Relaxed point defects in NdTbCs2Te4 (P2/c)

Each is one defect in a periodic cell, named by the atoms that it adds and removes. Nearby atoms may have rearranged, and its site needn't be the most stable one. Unless it was free, the lattice is the bulk crystal's, which may come from another functional.

One Te vacancy (Cs12Nd6Tb6Te23, charge +2), relaxed in r2SCAN:
47
Lattice="2.2778 9.2167 -7.6453 9.3208 -9.2167 -0.0013 -7.043 -9.2167 -7.644" pbc="T T T"
Nd 4.024 -8.084 -13.428
Cs -0.674 -5.728 -13.386
Cs -0.669 -1.188 -13.386
Te -4.083 -5.738 -11.582
Te -4.054 -1.213 -11.648
Te 5.204 -5.727 -11.538
Te 1.499 -8.163 -11.401
Te 1.534 1.35 -11.408
Te 1.679 -3.499 -11.24
Tb 2.702 -6.032 -9.805
Nd 2.709 -0.876 -9.779
Tb 2.846 -14.972 -9.559
Nd 2.867 -10.463 -9.553
Cs -1.821 -3.472 -9.563
Cs -1.794 1.104 -9.576
Cs -1.815 -8.059 -9.528
Cs 7.459 -3.472 -9.508
Tb 2.868 3.501 -9.48
Te 4.144 -7.958 -7.894
Te 4.133 1.159 -7.852
Te 4.091 -12.721 -7.758
Te -5.169 -8.023 -7.824
Te 4.092 5.719 -7.752
Te 0.481 -14.93 -7.499
Te 0.629 -5.608 -7.542
Te 0.564 -1.289 -7.482
Te 9.735 -1.218 -7.465
Te 0.459 3.475 -7.522
Te 0.456 -10.387 -7.447
Cs 6.368 -10.331 -5.792
Nd 1.78 -8.01 -5.798
Cs -2.992 -5.722 -5.811
Cs 6.346 -1.203 -5.751
Tb 1.709 -12.679 -5.724
Cs 6.413 -5.82 -5.679
Nd 1.72 1.15 -5.72
Tb 1.714 5.728 -5.716
Tb 1.432 -3.46 -5.463
Te 2.955 -5.648 -3.962
Te 2.982 -1.259 -4.012
Te 2.985 -10.394 -3.944
Te 8.634 -3.517 -3.705
Te 8.626 -8.049 -3.643
Te -0.818 -3.493 -3.589
Cs 5.256 -8.026 -1.897
Cs 5.248 -3.449 -1.862
Nd 0.574 -1.13 -1.852

One Nd vacancy (Cs12Nd5Tb6Te24, charge -3), loosely relaxed in r2SCAN:
47
Lattice="2.2778 9.2167 -7.6453 9.3208 -9.2167 -0.0013 -7.043 -9.2167 -7.644" pbc="T T T"
Cs -0.581 -5.786 -13.385
Cs -0.76 -1.108 -13.408
Te -4.095 -5.753 -11.64
Te -4 -1.364 -11.554
Te 5.204 -5.629 -11.527
Te 1.562 -3.467 -11.333
Te 1.551 1.192 -11.289
Te 1.506 -7.999 -11.192
Nd 2.868 -10.332 -9.652
Cs -1.901 1.126 -9.672
Cs -1.802 -8.063 -9.557
Tb 2.86 -5.786 -9.625
Cs 7.503 -3.471 -9.567
Nd 2.857 -1.179 -9.554
Tb 2.84 3.478 -9.568
Tb 2.833 -14.993 -9.484
Cs -1.819 -3.611 -9.504
Te -5.147 -8.014 -7.918
Te 4.157 -8.013 -7.79
Te 4.145 1.201 -7.832
Te 4.128 5.687 -7.792
Te 4.092 -12.703 -7.749
Te 4.089 -3.474 -7.736
Te 0.439 -14.803 -7.615
Te 0.455 3.449 -7.563
Te 0.472 -5.711 -7.464
Te 9.741 -1.33 -7.544
Te 0.396 -1.204 -7.494
Te 0.437 -10.392 -7.43
Cs 6.387 -5.722 -5.753
Tb 1.702 -12.772 -5.745
Cs 6.357 -10.397 -5.727
Nd 1.711 -8.071 -5.735
Cs -3.064 -5.813 -5.718
Tb 1.707 -3.464 -5.726
Cs 6.478 -1.072 -5.716
Nd 1.706 1.174 -5.74
Tb 1.719 5.812 -5.733
Te 3.003 -10.373 -3.97
Te 2.98 -1.2 -4.041
Te 2.982 -5.714 -3.926
Te 8.586 -8.023 -3.682
Te -0.674 -3.518 -3.722
Te 8.647 -3.5 -3.731
Cs 5.246 -3.333 -1.956
Cs 5.316 -8.055 -1.807
Nd 0.546 -1.111 -1.824

One Nd vacancy (Cs12Nd5Tb6Te24, charge -2, atomic moments summing to 0.5 μB), loosely relaxed in r2SCAN:
47
Lattice="2.2778 9.2167 -7.6453 9.3208 -9.2167 -0.0013 -7.043 -9.2167 -7.644" pbc="T T T"
Cs -0.598 -5.775 -13.378
Cs -0.752 -1.111 -13.416
Te -4.084 -5.746 -11.633
Te -4.035 -1.353 -11.596
Te 5.175 -5.627 -11.523
Te 1.567 -3.463 -11.331
Te 1.553 1.193 -11.292
Te 1.533 -7.987 -11.201
Cs -1.889 1.105 -9.653
Nd 2.846 -10.324 -9.637
Tb 2.812 -5.771 -9.579
Cs 7.503 -3.48 -9.569
Nd 2.846 -1.168 -9.552
Tb 2.849 3.471 -9.568
Tb 2.868 -15.003 -9.504
Cs -1.826 -8.062 -9.548
Cs -1.811 -3.588 -9.506
Te -5.149 -8.017 -7.915
Te 4.091 -12.701 -7.757
Te 4.143 -8.007 -7.794
Te 4.147 1.203 -7.83
Te 4.125 5.685 -7.795
Te 4.09 -3.482 -7.749
Te 0.484 -14.813 -7.57
Te 9.748 -1.335 -7.554
Te 0.453 3.447 -7.571
Te 0.447 -5.716 -7.451
Te 0.402 -1.209 -7.483
Te 0.429 -10.399 -7.443
Cs 6.387 -5.728 -5.75
Tb 1.709 -12.717 -5.735
Cs 6.361 -10.388 -5.728
Nd 1.714 -8.071 -5.726
Cs -3.054 -5.814 -5.725
Tb 1.707 -3.468 -5.726
Cs 6.469 -1.07 -5.715
Nd 1.707 1.172 -5.748
Tb 1.71 5.773 -5.745
Te 3.004 -1.202 -4.051
Te 3.007 -10.375 -3.959
Te 2.978 -5.717 -3.931
Te 8.599 -8.024 -3.681
Te -0.673 -3.509 -3.713
Te 8.647 -3.505 -3.716
Cs 5.233 -3.359 -1.959
Nd 0.585 -1.12 -1.862
Cs 5.308 -8.044 -1.824

One Tb vacancy (Cs12Nd6Tb5Te24, charge -3), loosely relaxed in r2SCAN:
47
Lattice="2.2778 9.2167 -7.6453 9.3208 -9.2167 -0.0013 -7.043 -9.2167 -7.644" pbc="T T T"
Nd 4 -7.952 -13.369
Cs -0.554 -5.687 -13.407
Cs -0.585 -1.204 -13.356
Te -4.092 -5.716 -11.672
Te -4.064 -1.217 -11.709
Te 5.295 -5.914 -11.421
Te 1.572 -8.015 -11.326
Te 1.523 1.214 -11.262
Te 1.523 -3.511 -11.199
Cs -1.82 -7.863 -9.633
Tb 2.856 -5.728 -9.601
Cs -1.811 -3.464 -9.565
Cs 7.435 -3.465 -9.614
Nd 2.865 -1.216 -9.618
Tb 2.855 3.453 -9.553
Tb 2.839 -14.945 -9.521
Nd 2.829 -10.429 -9.496
Cs -1.815 0.975 -9.49
Te 4.168 -12.741 -7.921
Te -5.151 -8.051 -7.84
Te 4.117 -8.048 -7.782
Te 4.135 1.229 -7.793
Te 4.106 5.716 -7.781
Te 4.112 -3.499 -7.72
Te 0.474 -15.061 -7.646
Te 0.337 -10.19 -7.639
Te 0.436 3.488 -7.55
Te 0.467 -5.689 -7.45
Te 9.742 -1.225 -7.495
Te 0.425 -1.204 -7.414
Tb 1.704 5.765 -5.753
Cs 6.253 -10.472 -5.743
Nd 1.688 -8.137 -5.734
Cs 6.347 -5.806 -5.727
Cs -3.046 -5.736 -5.722
Tb 1.709 -3.481 -5.717
Cs 6.386 -1.115 -5.742
Nd 1.711 1.156 -5.748
Te 3.019 -1.186 -3.976
Te 3.023 -10.244 -3.867
Te 2.956 -5.681 -3.918
Te 8.624 -3.513 -3.751
Te 8.607 -8.068 -3.696
Te -0.695 -3.507 -3.689
Cs 5.23 -8.06 -1.913
Cs 5.303 -3.437 -1.852
Nd 0.56 -1.153 -1.916

One Tb vacancy (Cs12Nd6Tb5Te24, charge -2, atomic moments summing to 0.6 μB), relaxed in r2SCAN:
47
Lattice="2.2778 9.2167 -7.6453 9.3208 -9.2167 -0.0013 -7.043 -9.2167 -7.644" pbc="T T T"
Nd 3.995 -7.998 -13.381
Cs -0.56 -5.685 -13.405
Cs -0.592 -1.202 -13.354
Te -4.068 -5.711 -11.686
Te -4.053 -1.213 -11.7
Te 5.252 -5.896 -11.454
Te 1.573 -8.016 -11.318
Te 1.533 1.213 -11.262
Te 1.543 -3.507 -11.205
Tb 2.887 -14.952 -9.562
Cs -1.825 -7.883 -9.634
Tb 2.826 -5.722 -9.58
Cs -1.815 -3.463 -9.563
Cs 7.443 -3.478 -9.597
Nd 2.828 -1.206 -9.578
Tb 2.843 3.463 -9.553
Nd 2.849 -10.437 -9.511
Cs -1.807 0.997 -9.486
Te 4.155 -12.75 -7.914
Te -5.153 -8.052 -7.841
Te 4.121 -8.046 -7.796
Te 4.133 1.221 -7.802
Te 4.11 5.713 -7.779
Te 0.49 -15.063 -7.67
Te 4.098 -3.497 -7.718
Te 0.361 -10.203 -7.611
Te 0.454 -5.692 -7.452
Te 9.736 -1.22 -7.509
Te 0.438 3.49 -7.543
Te 0.404 -1.208 -7.401
Tb 1.702 5.769 -5.766
Cs 6.257 -10.479 -5.748
Nd 1.694 -8.104 -5.729
Cs 6.348 -5.802 -5.73
Cs -3.037 -5.739 -5.728
Tb 1.711 -3.482 -5.706
Cs 6.385 -1.123 -5.74
Nd 1.709 1.159 -5.746
Te 3.014 -1.182 -3.983
Te 3.004 -10.251 -3.857
Te 2.955 -5.686 -3.909
Te 8.639 -3.517 -3.753
Te 8.607 -8.055 -3.679
Te -0.697 -3.505 -3.689
Cs 5.238 -8.045 -1.901
Cs 5.292 -3.422 -1.869
Nd 0.574 -1.164 -1.914

One interstitial Te atom (Cs12Nd6Tb6Te25, charge -2), relaxed in r2SCAN:
49
Lattice="2.2778 9.2167 -7.6453 9.3208 -9.2167 -0.0013 -7.043 -9.2167 -7.644" pbc="T T T"
Nd 4.04 -8.048 -13.424
Cs -0.592 -5.69 -13.337
Cs -0.74 -1.578 -13.094
Te -4.161 -5.652 -11.652
Te -4.098 -1.23 -11.657
Te 5.272 -5.762 -11.567
Te 1.692 -7.992 -11.299
Te 1.748 -3.531 -11.27
Te 1.581 1.178 -10.924
Cs -1.757 -7.969 -10.154
Tb 2.835 -14.982 -9.551
Cs -1.805 -3.493 -9.563
Cs 7.527 -3.42 -9.614
Cs -1.865 1.098 -9.567
Nd 2.851 -10.4 -9.536
Tb 2.965 -5.747 -9.484
Nd 2.964 -1.158 -9.499
Tb 2.901 3.467 -9.523
Te -5.234 -7.982 -7.863
Te 4.162 -12.748 -7.823
Te 4.068 -8.069 -7.742
Te 4.271 -3.458 -7.692
Te 4.23 1.232 -7.689
Te 4.079 5.722 -7.738
Te 0.529 -10.764 -7.593
Te 0.636 -5.427 -7.642
Te 0.444 -14.959 -7.535
Te 0.445 -1.192 -7.466
Te 9.716 -1.179 -7.505
Te 0.424 3.51 -7.536
Te -1.635 -8.08 -6.827
Nd 1.248 -8.073 -5.883
Nd 1.689 1.172 -5.766
Tb 1.638 5.767 -5.759
Tb 1.787 -12.708 -5.732
Cs 6.382 -10.385 -5.741
Cs 6.341 -5.823 -5.709
Tb 1.782 -3.462 -5.727
Cs 6.435 -1.123 -5.666
Cs -3.04 -5.378 -5.461
Te 2.967 -10.365 -4.066
Te 2.887 -5.789 -3.991
Te 2.984 -1.168 -4.012
Te 8.597 -8.032 -3.67
Te 8.606 -3.519 -3.72
Te -0.588 -3.449 -3.644
Cs 5.203 -8.06 -1.968
Cs 5.157 -3.482 -1.947
Nd 0.612 -1.116 -1.876

One interstitial Te atom (Cs12Nd6Tb6Te25, charge -1, atomic moments summing to 0.6 μB), relaxed in r2SCAN:
49
Lattice="2.2778 9.2167 -7.6453 9.3208 -9.2167 -0.0013 -7.043 -9.2167 -7.644" pbc="T T T"
Nd 4.035 -8.03 -13.417
Cs -0.586 -5.658 -13.395
Cs -0.828 -1.552 -12.991
Te -4.21 -5.577 -11.665
Te -4.109 -1.203 -11.643
Te 5.337 -5.794 -11.521
Te 1.678 -7.994 -11.278
Te 1.717 -3.529 -11.253
Te 1.568 1.206 -11.032
Cs -1.839 -7.847 -10.406
Nd 2.89 -10.385 -9.551
Cs 7.523 -3.416 -9.604
Tb 2.834 -14.948 -9.53
Tb 2.936 -5.741 -9.476
Cs -1.833 -3.459 -9.521
Nd 2.922 -1.137 -9.484
Cs -1.847 1.113 -9.494
Tb 2.871 3.492 -9.527
Te -5.19 -7.995 -7.861
Te 4.164 -12.753 -7.747
Te 4.085 -8.05 -7.736
Te 4.204 -3.461 -7.704
Te 4.178 1.245 -7.701
Te 4.053 5.746 -7.738
Te 0.587 -5.457 -7.579
Te 0.463 -14.929 -7.5
Te 0.605 -10.833 -7.509
Te 0.427 -1.166 -7.46
Te 9.713 -1.128 -7.513
Te 0.411 3.541 -7.536
Te -1.322 -8.54 -7.158
Nd 1.418 -8.081 -5.835
Nd 1.646 1.21 -5.76
Tb 1.602 5.811 -5.774
Cs 6.369 -10.389 -5.702
Cs 6.339 -5.779 -5.69
Cs -2.924 -5.745 -5.658
Tb 1.752 -3.441 -5.705
Cs 6.416 -1.14 -5.702
Tb 1.841 -12.781 -5.599
Te 2.976 -10.364 -4.003
Te 2.891 -5.747 -3.964
Te 2.958 -1.145 -4.028
Te -0.647 -3.476 -3.674
Te 8.592 -3.48 -3.69
Te 8.59 -7.999 -3.639
Cs 5.199 -8.011 -1.942
Cs 5.142 -3.377 -1.906
Nd 0.588 -1.122 -1.903

One interstitial Cs atom (Cs13Nd6Tb6Te24, charge +1), relaxed in r2SCAN:
49
Lattice="2.2778 9.2167 -7.6453 9.3208 -9.2167 -0.0013 -7.043 -9.2167 -7.644" pbc="T T T"
Cs -0.599 -5.785 -13.486
Nd 4.003 -8.043 -13.404
Cs -0.861 -1.789 -13.066
Te -4.114 -5.635 -11.665
Te -4.089 -1.19 -11.635
Te 5.222 -5.751 -11.543
Te 1.623 -8.012 -11.32
Te 1.666 -3.569 -11.275
Te 1.632 1.174 -11.232
Cs -1.823 -8.014 -10.306
Tb 2.841 -14.917 -9.6
Nd 2.834 -10.374 -9.575
Cs -1.778 1.121 -9.577
Tb 2.89 -5.781 -9.516
Cs -1.83 -3.51 -9.461
Cs 7.51 -3.448 -9.46
Nd 2.899 -1.2 -9.515
Tb 2.877 3.466 -9.54
Te -5.229 -7.957 -7.868
Te 4.075 -12.677 -7.797
Te 4.181 -8.051 -7.818
Te 4.159 1.185 -7.792
Te 4.081 5.706 -7.788
Te 4.12 -3.527 -7.737
Te 0.464 3.497 -7.554
Te 0.485 -14.91 -7.54
Te 0.537 -5.715 -7.496
Te 0.44 -1.223 -7.487
Te 9.755 -1.158 -7.503
Te 0.48 -10.464 -7.429
Cs -1.928 -8.062 -6.827
Cs 6.404 -1.21 -5.796
Nd 1.685 1.174 -5.775
Tb 1.663 5.784 -5.776
Tb 1.726 -12.721 -5.709
Cs 6.428 -10.279 -5.728
Nd 1.888 -8.077 -5.658
Cs 6.395 -5.766 -5.726
Tb 1.73 -3.468 -5.721
Cs -3.199 -5.164 -5.404
Te 3.062 -10.474 -3.967
Te 2.982 -1.209 -4.042
Te 2.998 -5.701 -3.912
Te 8.632 -7.995 -3.656
Te -0.613 -3.461 -3.655
Te 8.621 -3.471 -3.727
Cs 5.268 -8.048 -1.916
Cs 5.246 -3.416 -1.914
Nd 0.598 -1.133 -1.918

One interstitial Nd atom (Cs12Nd7Tb6Te24, charge +3), relaxed in r2SCAN:
49
Lattice="2.2778 9.2167 -7.6453 9.3208 -9.2167 -0.0013 -7.043 -9.2167 -7.644" pbc="T T T"
Cs -0.602 -5.849 -13.57
Nd 4.088 -8.048 -13.379
Cs -0.939 -1.777 -13.111
Te -4.085 -5.647 -11.701
Te -4.114 -1.212 -11.607
Te 5.203 -5.706 -11.518
Te 1.637 -8.028 -11.403
Te 1.477 1.178 -11.449
Te 1.569 -3.601 -11.3
Cs -1.798 -8.038 -10.307
Tb 2.947 -14.854 -9.598
Nd 2.814 -10.357 -9.635
Tb 2.841 -5.815 -9.596
Cs -1.83 1.121 -9.572
Nd 2.815 -1.293 -9.496
Tb 2.825 3.511 -9.528
Cs -1.916 -3.523 -9.45
Cs 7.491 -3.396 -9.412
Te 4.126 -8.035 -7.855
Te 4.077 1.154 -7.914
Te 4.07 5.656 -7.793
Te 3.985 -12.573 -7.742
Te -4.666 -7.987 -7.655
Te 3.993 -3.601 -7.749
Te 0.591 -14.955 -7.551
Te 0.425 3.494 -7.57
Te 0.324 -5.862 -7.473
Te 0.373 -1.237 -7.488
Te 9.868 -1.104 -7.512
Te 0.272 -10.305 -7.42
Nd -1.592 -8.048 -6.704
Cs 6.415 -1.243 -5.881
Nd 1.678 1.181 -5.796
Tb 1.654 5.773 -5.786
Tb 1.665 -12.765 -5.668
Cs 6.415 -10.205 -5.653
Cs 6.388 -5.79 -5.7
Tb 1.666 -3.422 -5.687
Nd 2.025 -8.084 -5.599
Cs -3.208 -5.096 -5.425
Te 3.01 -1.223 -4.101
Te 2.979 -10.504 -3.947
Te 2.934 -5.679 -3.914
Te 8.632 -3.5 -3.706
Te -0.627 -3.394 -3.611
Te 8.74 -7.976 -3.54
Cs 5.284 -8.044 -1.905
Cs 5.232 -3.453 -1.921
Nd 0.715 -1.137 -1.898

One interstitial Nd atom (Cs12Nd7Tb6Te24, charge +2, atomic moments summing to 0.5 μB), relaxed in r2SCAN:
49
Lattice="2.2778 9.2167 -7.6453 9.3208 -9.2167 -0.0013 -7.043 -9.2167 -7.644" pbc="T T T"
Cs -0.609 -5.848 -13.549
Nd 4.098 -8.054 -13.392
Cs -0.917 -1.713 -13.15
Te -4.073 -5.663 -11.689
Te -4.105 -1.214 -11.597
Te 5.208 -5.702 -11.527
Te 1.634 -8.028 -11.396
Te 1.467 1.185 -11.43
Te 1.573 -3.593 -11.322
Cs -1.816 -8.044 -10.212
Tb 2.95 -14.869 -9.582
Nd 2.8 -10.351 -9.61
Tb 2.837 -5.808 -9.593
Cs -1.825 1.122 -9.575
Tb 2.809 3.499 -9.552
Cs -1.894 -3.543 -9.46
Nd 2.805 -1.265 -9.523
Cs 7.487 -3.416 -9.433
Te 4.144 -8.025 -7.852
Te 4.077 1.162 -7.911
Te 4.013 -12.591 -7.75
Te 3.998 -3.575 -7.756
Te 4.069 5.642 -7.792
Te 0.576 -14.946 -7.551
Te -4.772 -8.005 -7.65
Te 0.427 3.494 -7.555
Te 0.369 -5.839 -7.484
Te 0.377 -1.234 -7.48
Te 9.848 -1.125 -7.508
Te 0.314 -10.312 -7.441
Nd -1.607 -8.025 -6.746
Cs 6.412 -1.23 -5.86
Nd 1.683 1.179 -5.787
Tb 1.667 5.775 -5.769
Tb 1.675 -12.743 -5.685
Cs 6.4 -10.221 -5.656
Cs 6.376 -5.783 -5.7
Tb 1.67 -3.438 -5.692
Nd 1.988 -8.109 -5.62
Cs -3.187 -5.166 -5.461
Te 3.012 -1.219 -4.096
Te 2.998 -10.498 -3.933
Te 2.939 -5.693 -3.917
Te 8.638 -3.511 -3.701
Te -0.637 -3.392 -3.616
Te 8.731 -7.985 -3.545
Cs 5.277 -8.039 -1.912
Cs 5.24 -3.416 -1.903
Nd 0.724 -1.129 -1.875

One interstitial Tb atom (Cs12Nd6Tb7Te24, charge +3), relaxed in r2SCAN:
49
Lattice="2.2778 9.2167 -7.6453 9.3208 -9.2167 -0.0013 -7.043 -9.2167 -7.644" pbc="T T T"
Cs -0.609 -1.247 -13.572
Cs -0.616 -5.836 -13.529
Nd 3.923 -8.034 -13.433
Te -4.028 -1.125 -11.761
Te -4.068 -5.749 -11.688
Te 5.172 -5.739 -11.543
Te 1.669 -3.51 -11.461
Te 1.557 -8.043 -11.278
Te 1.527 1.093 -11.231
Cs -1.732 -3.446 -10.276
Tb 2.992 -14.958 -9.559
Nd 2.982 -10.287 -9.576
Cs -1.832 -8.077 -9.587
Tb 2.811 -5.731 -9.643
Cs 7.461 -3.482 -9.559
Nd 2.826 -1.231 -9.581
Cs -1.915 1.089 -9.456
Tb 2.811 3.327 -9.488
Te -5.22 -8.096 -7.864
Te 4.033 5.667 -7.861
Te 4.011 -7.853 -7.784
Te 4.04 -3.527 -7.782
Te 4.04 1.097 -7.795
Te 0.629 -14.815 -7.56
Te 4.719 -12.665 -7.593
Te 0.578 -10.467 -7.498
Te 0.26 -5.634 -7.486
Te 9.695 -1.209 -7.506
Te 0.41 3.474 -7.541
Te 0.232 -1.344 -7.429
Tb -1.586 -3.504 -6.677
Tb 1.689 5.768 -5.784
Tb 1.82 -12.678 -5.702
Nd 1.645 -8.129 -5.675
Cs 6.404 -5.583 -5.662
Cs 6.368 -1.197 -5.682
Nd 1.652 1.207 -5.694
Tb 1.936 -3.509 -5.619
Cs 6.145 -9.687 -5.471
Cs -3.266 -6.38 -5.424
Te 2.94 -1.188 -3.991
Te 2.96 -10.388 -3.919
Te 2.912 -5.782 -3.896
Te -0.817 -3.54 -3.858
Te 8.638 -7.912 -3.563
Te 8.785 -3.457 -3.592
Cs 5.277 -3.444 -1.929
Nd 0.522 -1.144 -1.897
Cs 5.22 -7.982 -1.776

One interstitial Tb atom (Cs12Nd6Tb7Te24, charge +2, atomic moments summing to 0.7 μB), loosely relaxed in r2SCAN:
49
Lattice="2.2778 9.2167 -7.6453 9.3208 -9.2167 -0.0013 -7.043 -9.2167 -7.644" pbc="T T T"
Cs -0.613 -1.244 -13.572
Cs -0.608 -5.843 -13.529
Nd 3.926 -8.037 -13.432
Te -4.025 -1.129 -11.754
Te -4.065 -5.761 -11.692
Te 5.177 -5.733 -11.55
Te 1.679 -3.513 -11.457
Te 1.561 -8.044 -11.281
Te 1.532 1.092 -11.234
Cs -1.722 -3.461 -10.25
Tb 2.997 -14.954 -9.56
Nd 2.988 -10.308 -9.551
Cs -1.831 -8.131 -9.598
Tb 2.824 -5.73 -9.617
Cs 7.444 -3.476 -9.549
Nd 2.811 -1.235 -9.536
Cs -1.911 1.115 -9.454
Tb 2.812 3.36 -9.518
Te -5.212 -8.095 -7.867
Te 4.045 -7.876 -7.778
Te 4.047 -3.525 -7.765
Te 4.056 1.123 -7.803
Te 4.052 5.669 -7.839
Te 0.619 -14.812 -7.564
Te 4.692 -12.644 -7.606
Te 0.555 -10.468 -7.499
Te 0.264 -5.727 -7.544
Te 0.249 -1.266 -7.474
Te 9.69 -1.202 -7.5
Te 0.41 3.474 -7.531
Tb -1.475 -3.534 -6.645
Tb 1.687 5.755 -5.787
Tb 1.842 -12.663 -5.714
Nd 1.651 -8.106 -5.669
Cs 6.369 -5.582 -5.651
Tb 1.792 -3.467 -5.67
Cs 6.348 -1.212 -5.682
Nd 1.654 1.172 -5.712
Cs 6.16 -9.698 -5.471
Cs -3.239 -6.355 -5.432
Te 2.951 -1.188 -3.989
Te 2.951 -10.382 -3.914
Te 2.914 -5.766 -3.909
Te -0.837 -3.542 -3.754
Te 8.635 -7.906 -3.564
Te 8.77 -3.461 -3.602
Cs 5.253 -3.448 -1.958
Nd 0.524 -1.161 -1.917
Cs 5.208 -7.965 -1.786

Te in place of one Cs atom (Cs11Nd6Tb6Te25, charge +1), loosely relaxed in r2SCAN:
48
Lattice="2.2778 9.2167 -7.6453 9.3208 -9.2167 -0.0013 -7.043 -9.2167 -7.644" pbc="T T T"
Nd 3.947 -8.127 -13.384
Cs -0.636 -5.726 -13.363
Cs -0.616 -1.18 -13.308
Te 5.224 -5.559 -11.791
Te -4.051 -1.197 -11.667
Te -4.078 -5.667 -11.588
Te 1.58 -7.971 -11.299
Te 1.789 -3.605 -11.327
Te 1.613 1.17 -11.267
Tb 2.767 -14.724 -9.669
Nd 2.868 -10.312 -9.587
Cs 7.598 -3.515 -9.642
Cs -1.814 -7.93 -9.508
Cs -1.804 -3.489 -9.456
Nd 2.921 -1.18 -9.546
Cs -1.758 1.137 -9.544
Tb 2.9 3.387 -9.54
Tb 2.741 -5.807 -9.347
Te -5.257 -7.802 -7.924
Te 4.06 -12.658 -7.822
Te 4.181 -8.033 -7.801
Te 4.178 -3.566 -7.767
Te 4.192 1.178 -7.786
Te 4.137 5.697 -7.752
Te 0.472 -14.904 -7.544
Te 0.388 -10.289 -7.547
Te 0.497 -1.2 -7.451
Te 9.774 -1.213 -7.508
Te 0.501 3.471 -7.515
Te 0.449 -5.698 -7.435
Tb 1.656 -12.502 -5.934
Cs 6.367 -1.129 -5.777
Tb 1.736 5.731 -5.763
Cs 6.434 -10.554 -5.73
Nd 1.737 -8.035 -5.669
Cs 6.439 -5.852 -5.687
Tb 1.799 -3.464 -5.714
Nd 1.758 1.165 -5.707
Te -4.241 -6.766 -5.518
Te 3.032 -10.411 -4.035
Te 3.013 -5.724 -3.92
Te 3.036 -1.186 -3.938
Te 8.61 -3.386 -3.795
Te -0.63 -3.638 -3.749
Te 8.749 -8.045 -3.495
Nd 0.535 -1.42 -2.001
Cs 5.275 -8.072 -1.937
Cs 5.252 -3.447 -1.914

Te in place of one Cs atom (Cs11Nd6Tb6Te25, charge -1), relaxed in r2SCAN:
48
Lattice="2.2778 9.2167 -7.6453 9.3208 -9.2167 -0.0013 -7.043 -9.2167 -7.644" pbc="T T T"
Nd 3.998 -8.068 -13.404
Cs -0.64 -5.705 -13.379
Cs -0.697 -1.07 -13.34
Te -4.003 -5.651 -11.572
Te 5.2 -5.71 -11.627
Te -4.075 -1.192 -11.646
Te 1.509 -8.005 -11.385
Te 1.605 -3.413 -11.365
Te 1.593 1.197 -11.283
Tb 2.871 -14.976 -9.61
Nd 2.74 -10.404 -9.639
Cs -1.806 -8.005 -9.557
Tb 2.809 -5.738 -9.625
Cs 7.56 -3.493 -9.553
Tb 2.922 3.469 -9.569
Nd 2.848 -1.157 -9.462
Cs -1.912 -3.285 -9.359
Cs -1.855 1.108 -9.444
Te 3.986 -8.038 -7.96
Te 3.944 -12.686 -7.857
Te -5.136 -7.951 -7.776
Te 4.141 -3.557 -7.795
Te 4.227 1.187 -7.829
Te 4.163 5.717 -7.751
Te 0.429 -15.012 -7.609
Te 0.422 -5.627 -7.564
Te 0.331 -10.426 -7.529
Te 9.817 -1.214 -7.495
Te 0.535 3.478 -7.541
Te 0.495 -1.161 -7.422
Tb 1.618 -12.784 -5.873
Nd 1.635 -7.978 -5.864
Cs 6.367 -6.207 -5.773
Cs 6.427 -1.225 -5.804
Tb 1.742 5.743 -5.756
Cs -2.99 -5.319 -5.667
Tb 1.778 -3.455 -5.719
Nd 1.805 1.199 -5.703
Te 5.682 -10.46 -4.748
Te 2.952 -10.454 -4.218
Te 2.998 -5.779 -4.011
Te 3.102 -1.187 -4.005
Te 8.609 -3.58 -3.818
Te -0.496 -3.488 -3.656
Te 8.771 -8.054 -3.641
Cs 5.286 -8.137 -1.985
Cs 5.246 -3.535 -1.986
Nd 0.666 -1.146 -1.904

Te in place of one Cs atom (Cs11Nd6Tb6Te25, charge -3), relaxed in r2SCAN:
48
Lattice="2.2778 9.2167 -7.6453 9.3208 -9.2167 -0.0013 -7.043 -9.2167 -7.644" pbc="T T T"
Nd 3.762 -8.105 -13.424
Cs -0.696 -0.649 -13.295
Cs -0.783 -5.662 -13.197
Te 4.96 -5.738 -11.747
Te -4.142 -1.207 -11.648
Te -4.204 -5.692 -11.524
Te 1.471 -3.408 -11.26
Te 1.382 -8.013 -11.214
Te 1.914 1.273 -11.19
Cs 7.724 -3.833 -10.132
Cs -1.697 1.369 -10.032
Tb 2.617 -15.019 -9.599
Nd 2.764 -10.397 -9.559
Tb 2.867 -5.756 -9.561
Nd 2.941 -1.154 -9.556
Tb 3.088 3.509 -9.518
Cs -1.985 -3.677 -9.113
Cs -1.965 -7.701 -9.016
Te 4.254 -8.103 -7.907
Te 3.774 -12.793 -7.838
Te -5.515 -7.953 -7.83
Te 4.317 -3.489 -7.844
Te 4.242 1.213 -7.727
Te 4.163 5.826 -7.654
Te 0.202 -14.957 -7.554
Te 9.647 -1.337 -7.567
Te 0.581 3.484 -7.603
Te 0.516 -1.193 -7.475
Te 0.367 -10.292 -7.423
Te 0.738 -5.617 -7.409
Cs 6.484 -5.853 -5.921
Tb 1.518 -12.69 -5.753
Cs 6.41 -11.004 -5.81
Nd 1.865 -8.02 -5.713
Te -2.939 -5.984 -5.697
Tb 1.952 -3.405 -5.716
Cs 6.381 -1.143 -5.731
Nd 1.738 1.172 -5.74
Tb 1.673 5.745 -5.746
Te 3.047 -10.516 -4.067
Te 3.219 -5.682 -3.925
Te 3.098 -1.048 -3.923
Te 8.532 -8.133 -3.783
Te 8.542 -3.503 -3.782
Te -0.35 -3.558 -3.706
Cs 5.227 -8.224 -1.986
Cs 5.23 -3.293 -1.852
Nd 0.579 -1.157 -1.915
